Relaxed structures: P42/mnm SnO2(101) on P3121 GeO2(10-10)

1 cell of SnO2(101) on 1 of GeO2(10-10), with [010] along [1-210]; the film is strained by +3.7% and −1.4% in the plane and −0.8% along its normal. The learned potential PET-MAD placed the film on the substrate, for up to three pairs of terminations. DFT then relaxed up to 6 Å on each side of the interface, with the rest of the substrate held and the rest of the film rigid, and the same atoms of each slab alone.

The interface (15 Ge, 58 O and 14 Sn atoms), relaxed in r2SCAN+rVV10:
87
Lattice="4.9275 0 0 0 5.6507 0 0 0 51.2" pbc="T T F"
O 3.991 3.279 6.52
O 3.441 0.476 6.555
Ge 3.369 4.616 7.443
Ge 4.143 1.817 7.457
O 0.864 1.375 7.806
O 1.721 4.321 7.935
Ge 0.915 5.577 8.821
O 3.461 2.227 8.996
O 4.221 4.967 8.976
O 1.617 0.401 10.326
Ge 2.655 1.804 10.478
O 1.708 3.222 10.825
O 3.76 1.395 11.78
O 4.369 4.255 12.132
Ge 1.1 3.767 12.366
Ge 3.564 0 12.823
O 1.905 5.162 13.057
O 1.296 2.372 13.409
O 4.19 0.488 14.376
Ge 0.264 1.884 14.728
O 4.19 3.279 15.08
O 1.296 1.395 16.047
O 1.905 4.255 16.399
Ge 3.564 3.767 16.633
Ge 1.1 0 17.09
O 4.369 5.162 17.324
O 3.76 2.372 17.676
O 1.726 0.488 18.644
Ge 2.727 1.884 18.995
O 1.726 3.279 19.347
O 3.76 1.395 20.315
O 4.369 4.255 20.666
Ge 1.1 3.767 20.901
Ge 3.563 5.649 21.355
O 1.903 5.17 21.568
O 1.291 2.378 21.948
O 4.184 0.498 22.905
Ge 0.243 1.897 23.254
O 4.226 3.297 23.674
O 1.228 1.427 24.609
O 2.05 4.405 24.737
Ge 3.527 3.617 25.246
Ge 1.17 5.643 25.567
O 4.476 4.972 26.033
O 3.563 2.225 26.239
O 1.643 0.315 27.232
O 1.183 3.217 27.349
Sn 2.609 1.998 28.02
Sn 0.194 4.669 28.191
O 4.138 0.768 28.81
O 3.564 3.623 28.909
O 1.698 2.086 29.916
O 1.123 4.959 29.964
Sn 0.144 0.96 30.693
Sn 2.615 3.751 30.728
O 4.141 2.603 31.507
O 3.574 5.42 31.505
O 1.117 1.105 32.529
O 1.652 3.931 32.528
Sn 0.153 2.733 33.338
Sn 2.617 5.558 33.337
O 3.58 1.537 34.145
O 4.117 4.362 34.147
O 1.652 0.047 35.163
O 1.117 2.872 35.164
Sn 2.617 1.674 35.972
Sn 0.153 4.5 35.973
O 4.117 0.478 36.782
O 3.58 3.304 36.78
O 1.652 1.813 37.798
O 1.117 4.639 37.799
Sn 0.153 0.616 38.608
Sn 2.617 3.441 38.607
O 4.117 2.245 39.417
O 3.58 5.07 39.415
O 1.101 0.749 40.439
O 1.67 3.574 40.438
Sn 0.185 2.402 41.244
Sn 2.587 5.227 41.243
O 3.562 1.242 41.945
O 4.138 4.067 41.948
O 1.086 2.579 43.145
O 1.684 5.407 43.144
Sn 2.802 1.451 43.816
Sn 4.901 4.276 43.818
O 4.178 0.245 44.667
O 3.52 3.072 44.663

The strained slab of P42/mnm SnO2(101) alone (28 O and 14 Sn atoms), relaxed in r2SCAN+rVV10:
42
Lattice="4.9275 0 0 0 5.6507 0 0 0 30.72" pbc="T T F"
O 1.707 0.292 6.674
O 1.06 3.118 6.674
Sn 2.433 1.908 7.519
Sn 0.334 4.734 7.52
O 4.147 0.775 8.191
O 3.547 3.6 8.19
O 1.671 2.109 9.383
O 1.098 4.935 9.383
Sn 0.123 0.952 10.093
Sn 2.645 3.777 10.093
O 4.13 2.606 10.892
O 3.565 5.432 10.892
O 1.115 1.108 11.917
O 1.651 3.934 11.915
Sn 0.152 2.736 12.726
Sn 2.615 5.561 12.725
O 3.578 1.54 13.533
O 4.115 4.365 13.535
O 1.651 0.05 14.551
O 1.115 2.875 14.552
Sn 2.615 1.677 15.36
Sn 0.152 4.503 15.361
O 4.115 0.481 16.17
O 3.578 3.306 16.168
O 1.651 1.816 17.186
O 1.115 4.641 17.187
Sn 0.152 0.619 17.996
Sn 2.615 3.443 17.995
O 4.115 2.248 18.805
O 3.578 5.073 18.803
O 1.099 0.752 19.827
O 1.668 3.577 19.826
Sn 0.183 2.405 20.632
Sn 2.585 5.23 20.631
O 3.56 1.244 21.333
O 4.136 4.07 21.336
O 1.085 2.582 22.532
O 1.683 5.41 22.532
Sn 2.8 1.454 23.203
Sn 4.899 4.279 23.205
O 4.176 0.248 24.055
O 3.518 3.075 24.05

The interface (15 Ge, 58 O and 14 Sn atoms), relaxed in r2SCAN+rVV10:
87
Lattice="4.9275 0 0 0 5.6507 0 0 0 51.84" pbc="T T F"
O 1.282 1.756 6.747
O 1.879 4.441 7.151
Ge 1.12 0.377 7.628
Ge 3.36 4.082 7.888
O 4.401 5.41 8.001
O 3.791 2.586 8.581
O 1.827 0.457 9.304
Ge 2.71 1.862 9.798
O 1.727 3.269 10.163
O 3.753 1.383 11.108
O 4.374 4.265 11.466
Ge 1.099 3.767 11.714
Ge 3.564 0 12.164
O 1.905 5.162 12.398
O 1.296 2.372 12.75
O 4.19 0.488 13.717
Ge 0.264 1.884 14.069
O 4.19 3.279 14.421
O 1.296 1.395 15.389
O 1.905 4.255 15.74
Ge 3.564 3.767 15.975
Ge 1.1 0 16.431
O 4.369 5.162 16.666
O 3.76 2.372 17.017
O 1.726 0.488 17.985
Ge 2.727 1.884 18.337
O 1.726 3.279 18.688
O 3.76 1.395 19.656
O 4.369 4.255 20.008
Ge 1.1 3.767 20.242
Ge 3.564 0 20.699
O 1.905 5.162 20.933
O 1.296 2.372 21.285
O 4.169 0.524 22.25
Ge 0.222 1.933 22.593
O 4.173 3.377 22.808
O 1.134 1.533 24.023
O 1.885 4.466 24.115
Ge 3.515 3.894 24.332
Ge 1.046 0.072 24.987
O 4.335 5.186 25.172
O 3.477 2.423 25.265
O 1.745 0.501 26.563
Ge 2.608 2.3 26.759
O 1.049 3.063 26.848
O 3.4 3.8 27.729
O 3.747 1.267 27.765
Sn 0.049 2.714 28.542
Sn 2.465 5.423 28.457
O 1.507 1.494 29.288
O 0.918 4.421 29.305
O 3.407 5.648 30.3
O 4.011 2.837 30.364
Sn 2.476 1.657 31.112
Sn 4.923 4.506 31.143
O 0.95 0.505 31.93
O 1.525 3.327 31.91
O 3.42 1.835 32.944
O 3.956 4.66 32.943
Sn 4.921 0.636 33.752
Sn 2.457 3.463 33.753
O 0.956 2.266 34.56
O 1.493 5.092 34.562
O 3.956 0.776 35.578
O 3.42 3.601 35.579
Sn 4.921 2.403 36.387
Sn 2.457 5.229 36.388
O 1.493 1.208 37.197
O 0.956 4.033 37.196
O 3.956 2.543 38.213
O 3.42 5.368 38.214
Sn 2.457 1.345 39.023
Sn 4.921 4.17 39.022
O 0.956 0.149 39.831
O 1.493 2.974 39.832
O 3.404 1.478 40.854
O 3.973 4.303 40.853
Sn 4.891 0.306 41.659
Sn 2.488 3.132 41.659
O 0.938 1.971 42.36
O 1.514 4.796 42.363
O 3.988 0.486 43.559
O 3.39 3.309 43.56
Sn 0.178 2.18 44.231
Sn 2.276 5.005 44.233
O 1.554 0.974 45.082
O 0.896 3.801 45.078
